Relaxed structures: P63/mmc Ru(0001) on C2/c CaGa4O7(100)

8 cells of Ru(0001) on 1 of CaGa4O7(100), with [11-20] along [001]; the film is strained by +4.1% and −2.5% in the plane and −0.1% along its normal. The learned potential PET-MAD placed the film on the substrate, for up to three pairs of terminations. DFT then relaxed up to 6 Å on each side of the interface, with the rest of the substrate held and the rest of the film rigid, and the same atoms of each slab alone.

The interface (Ca6Ga24O42Ru48), relaxed in r2SCAN+rVV10:
120
Lattice="5.6186 0 0 0 9.1174 0 0 0 43.2" pbc="T T F"
O 4.899 3.827 6.63
O 2.088 5.289 6.627
Ga 3.526 0.882 7.326
Ga 3.261 4.104 7.295
Ga 0.452 5.013 7.297
Ga 0.716 8.23 7.323
O 5.291 0.603 7.444
O 2.481 8.51 7.445
O 2.583 2.342 7.501
O 5.388 6.773 7.498
Ca 0.81 2.077 8.962
Ca 3.62 7.039 8.966
O 0.503 4.293 9.059
O 3.313 4.824 9.058
O 2.044 0.62 10.342
O 4.609 2.228 10.334
O 1.799 6.889 10.334
O 4.853 8.497 10.344
Ga 4.151 3.985 10.435
Ga 1.341 5.133 10.436
Ga 3.769 0.753 10.97
Ga 0.96 8.365 10.97
O 2.455 3.979 11.385
O 5.265 5.138 11.385
O 3.735 0.579 12.843
O 0.925 8.538 12.843
Ga 2.346 3.775 13.251
Ga 5.156 5.342 13.251
Ga 2.084 0.574 13.75
Ga 4.893 8.544 13.75
O 1.491 2.276 13.839
O 4.074 3.959 13.836
O 1.265 5.158 13.836
O 4.3 6.841 13.839
O 5.341 0.341 15.279
Ca 5.341 2.686 15.279
Ca 2.531 6.432 15.279
O 2.531 8.776 15.279
O 3.572 2.276 16.719
O 0.989 3.959 16.721
O 3.798 5.158 16.721
O 0.763 6.841 16.719
Ga 2.979 0.574 16.808
Ga 0.17 8.544 16.808
Ga 2.717 3.775 17.306
Ga 5.526 5.342 17.306
O 1.329 0.579 17.715
O 4.138 8.538 17.715
O 2.605 3.986 19.166
O 5.415 5.133 19.166
Ga 1.224 0.8 19.574
Ga 4.033 8.32 19.574
Ga 0.96 3.998 20.076
Ga 3.77 5.12 20.076
O 2.942 0.574 20.157
O 0.379 2.295 20.17
O 3.19 6.823 20.169
O 0.131 8.549 20.162
Ca 4.257 1.774 21.616
O 4.246 4.181 21.587
O 1.433 4.935 21.589
Ca 1.448 7.343 21.612
O 0.017 0.53 23.04
O 2.46 2.279 22.994
O 5.269 6.841 22.987
O 2.826 8.595 23.018
Ga 1.921 3.99 23.078
Ga 4.734 5.127 23.076
Ga 1.712 0.779 23.789
Ga 4.51 8.339 23.772
O 0.322 4.115 24.075
O 3.13 5.009 24.06
Ru 3.216 0.024 26.068
Ru 0.413 0.069 26.055
Ru 1.871 2.3 26.103
Ru 4.595 2.318 26.089
Ru 0.404 4.571 26.079
Ru 3.216 4.638 26.068
Ru 1.803 6.906 26.083
Ru 4.672 6.921 26.086
Ru 0.413 1.62 28.098
Ru 3.239 1.6 28.098
Ru 1.83 3.899 28.119
Ru 4.621 3.892 28.098
Ru 0.427 6.153 28.116
Ru 3.226 6.169 28.105
Ru 1.8 8.444 28.098
Ru 4.635 8.43 28.129
Ru 0.418 0.067 30.233
Ru 3.219 0.064 30.23
Ru 1.826 2.34 30.223
Ru 4.631 2.347 30.23
Ru 0.408 4.618 30.236
Ru 3.233 4.618 30.233
Ru 1.825 6.896 30.226
Ru 4.633 6.891 30.233
Ru 0.417 1.625 32.358
Ru 3.227 1.625 32.358
Ru 1.822 3.904 32.358
Ru 4.631 3.904 32.358
Ru 0.417 6.184 32.358
Ru 3.227 6.184 32.358
Ru 1.822 8.463 32.358
Ru 4.631 8.463 32.358
Ru 0.417 0.076 34.5
Ru 3.226 0.076 34.5
Ru 1.821 2.356 34.5
Ru 4.631 2.356 34.5
Ru 0.417 4.635 34.5
Ru 3.226 4.635 34.5
Ru 1.821 6.915 34.5
Ru 4.631 6.915 34.5
Ru 0.417 1.635 36.549
Ru 3.226 1.635 36.549
Ru 1.822 3.914 36.549
Ru 4.631 3.914 36.549
Ru 0.417 6.194 36.549
Ru 3.226 6.194 36.549
Ru 1.822 8.473 36.549
Ru 4.631 8.473 36.549

The strained slab of P63/mmc Ru(0001) alone (Ru48), relaxed in r2SCAN+rVV10:
48
Lattice="5.6186 0 0 0 9.1174 0 0 0 24" pbc="T T F"
Ru 0.417 0.057 6.779
Ru 3.226 0.057 6.779
Ru 1.821 2.336 6.779
Ru 4.631 2.336 6.779
Ru 0.417 4.615 6.779
Ru 3.226 4.615 6.779
Ru 1.821 6.895 6.779
Ru 4.631 6.895 6.779
Ru 0.417 1.616 8.809
Ru 3.226 1.616 8.809
Ru 1.822 3.896 8.809
Ru 4.631 3.896 8.809
Ru 0.417 6.175 8.809
Ru 3.226 6.175 8.809
Ru 1.822 8.454 8.809
Ru 4.631 8.454 8.809
Ru 0.417 0.064 10.931
Ru 3.226 0.064 10.931
Ru 1.822 2.343 10.931
Ru 4.631 2.343 10.931
Ru 0.417 4.622 10.931
Ru 3.226 4.622 10.931
Ru 1.822 6.902 10.931
Ru 4.631 6.902 10.931
Ru 0.417 1.617 13.055
Ru 3.226 1.617 13.055
Ru 1.822 3.896 13.055
Ru 4.631 3.896 13.055
Ru 0.417 6.175 13.055
Ru 3.226 6.175 13.055
Ru 1.822 8.455 13.055
Ru 4.631 8.455 13.055
Ru 0.416 0.068 15.197
Ru 3.226 0.068 15.197
Ru 1.821 2.348 15.197
Ru 4.63 2.348 15.197
Ru 0.416 4.627 15.197
Ru 3.226 4.627 15.197
Ru 1.821 6.906 15.197
Ru 4.63 6.906 15.197
Ru 0.417 1.627 17.246
Ru 3.226 1.627 17.246
Ru 1.821 3.906 17.246
Ru 4.631 3.906 17.246
Ru 0.417 6.185 17.246
Ru 3.226 6.185 17.246
Ru 1.821 8.465 17.246
Ru 4.631 8.465 17.246

The interface (Ca6Ga24O42Ru48), relaxed in r2SCAN+rVV10:
120
Lattice="5.6186 0 0 0 9.1174 0 0 0 43.2" pbc="T T F"
O 0.359 2.425 6.501
O 3.305 3.755 6.73
O 3.194 6.719 6.735
O 0.503 5.357 6.803
Ga 5.423 0.906 7.037
Ga 5.05 3.954 7.012
Ga 2.259 5.162 7.046
Ga 2.644 8.156 7.491
O 3.706 0.561 7.576
O 0.818 8.608 7.558
O 4.979 3.868 9.027
O 2.172 5.159 9.037
Ga 3.534 0.886 9.436
Ga 0.611 8.246 9.411
O 2.492 8.408 9.608
Ga 0.511 5.066 9.831
Ga 3.33 4.003 9.858
O 5.244 0.56 10.008
O 2.678 2.291 10.097
O 5.484 6.773 10.075
Ca 0.849 1.873 11.437
O 0.849 4.217 11.437
O 3.658 4.9 11.437
Ca 3.658 7.244 11.437
O 2.116 0.599 12.88
O 4.699 2.282 12.877
O 1.89 6.835 12.877
O 4.925 8.518 12.88
Ga 4.106 3.985 12.966
Ga 1.296 5.132 12.966
Ga 3.844 0.783 13.465
Ga 1.034 8.334 13.465
O 2.455 3.979 13.873
O 5.265 5.138 13.873
O 3.735 0.579 15.331
O 0.925 8.538 15.331
Ga 2.346 3.775 15.74
Ga 5.156 5.342 15.74
Ga 2.084 0.574 16.238
Ga 4.893 8.544 16.238
O 1.491 2.276 16.327
O 4.074 3.959 16.325
O 1.265 5.158 16.325
O 4.3 6.841 16.327
O 5.341 0.341 17.767
Ca 5.341 2.686 17.767
Ca 2.531 6.432 17.767
O 2.531 8.776 17.767
O 3.556 2.296 19.215
O 0.747 6.825 19.216
Ga 2.934 0.613 19.263
O 0.997 3.954 19.322
O 3.807 5.167 19.322
Ga 0.125 8.508 19.264
Ga 2.732 3.78 19.91
Ga 5.542 5.341 19.91
O 1.266 0.586 20.124
O 4.075 8.537 20.124
O 2.744 3.8 21.8
O 5.553 5.327 21.801
Ga 1.092 0.801 21.957
Ga 3.903 8.333 21.959
O 2.797 0.556 22.532
O 0.286 2.318 22.493
O 3.103 6.815 22.501
O 5.607 8.577 22.535
Ga 0.89 3.992 22.794
Ga 3.703 5.136 22.788
Ca 3.877 2.241 23.448
Ca 1.074 6.894 23.445
O 4.859 4.344 24.017
O 2.052 4.792 24.009
Ru 1.977 4.604 26.112
Ru 4.759 4.56 26.127
Ru 1.92 0.001 26.214
Ru 4.801 0.046 26.194
Ru 0.614 2.263 26.223
Ru 3.408 6.906 26.211
Ru 3.268 2.245 26.29
Ru 0.457 6.891 26.279
Ru 4.766 1.59 28.247
Ru 0.543 3.882 28.198
Ru 3.342 3.876 28.224
Ru 1.953 6.136 28.237
Ru 3.354 8.422 28.237
Ru 1.914 1.575 28.278
Ru 4.727 6.119 28.267
Ru 0.528 8.413 28.268
Ru 1.943 0.035 30.377
Ru 4.74 0.037 30.374
Ru 0.525 2.332 30.364
Ru 3.347 2.324 30.358
Ru 1.932 4.587 30.355
Ru 4.753 4.584 30.364
Ru 0.538 6.864 30.362
Ru 3.333 6.873 30.363
Ru 1.936 1.597 32.492
Ru 4.745 1.597 32.492
Ru 0.531 3.877 32.492
Ru 3.341 3.877 32.492
Ru 1.936 6.156 32.492
Ru 4.745 6.156 32.492
Ru 0.531 8.435 32.492
Ru 3.341 8.435 32.492
Ru 1.935 0.049 34.635
Ru 4.745 0.049 34.635
Ru 0.531 2.328 34.635
Ru 3.34 2.328 34.635
Ru 1.935 4.608 34.635
Ru 4.745 4.608 34.635
Ru 0.531 6.887 34.635
Ru 3.34 6.887 34.635
Ru 1.936 1.607 36.684
Ru 4.745 1.607 36.684
Ru 0.531 3.887 36.684
Ru 3.34 3.887 36.684
Ru 1.936 6.166 36.684
Ru 4.745 6.166 36.684
Ru 0.531 8.445 36.684
Ru 3.34 8.445 36.684
